Relaxed crystal structures

PrIr2B2 (Fddd), relaxed in r2SCAN:
{"group": "Fddd", "origin": 2, "cell": {"a": 6.09, "b": 9.416, "c": 10.567}, "sites": [["Pr", "8a", 0.125, 0.125, 0.125], ["Ir", "16g", 0.125, 0.125, 0.4945], ["B", "16f", 0.125, 0.4468, 0.125]]}

CaOs2B2 (Fddd), relaxed in r2SCAN:
{"group": "Fddd", "origin": 2, "cell": {"a": 6.621, "b": 8.984, "c": 9.885}, "sites": [["Ca", "8a", 0.125, 0.125, 0.125], ["Os", "16g", 0.125, 0.125, 0.4892], ["B", "16f", 0.125, 0.4365, 0.125]]}

YOs2B2 (I4/mmm), relaxed in r2SCAN:
{"group": "I4/mmm", "cell": {"a": 4.009, "c": 9.394}, "sites": [["Y", "2a", 0, 0, 0], ["Os", "4d", 0, 0.5, 0.25], ["B", "4e", 0, 0, 0.321]]}

YOs2B2 (P4/nmm), relaxed in r2SCAN:
{"group": "P4/nmm", "origin": 2, "cell": {"a": 3.851, "c": 9.065}, "sites": [["Y", "2c", 0.25, 0.25, 0.744], ["Os", "2a", 0.75, 0.25, 0], ["Os", "2c", 0.25, 0.25, 0.3911], ["B", "2b", 0.75, 0.25, 0.5], ["B", "2c", 0.25, 0.25, 0.1299]]}
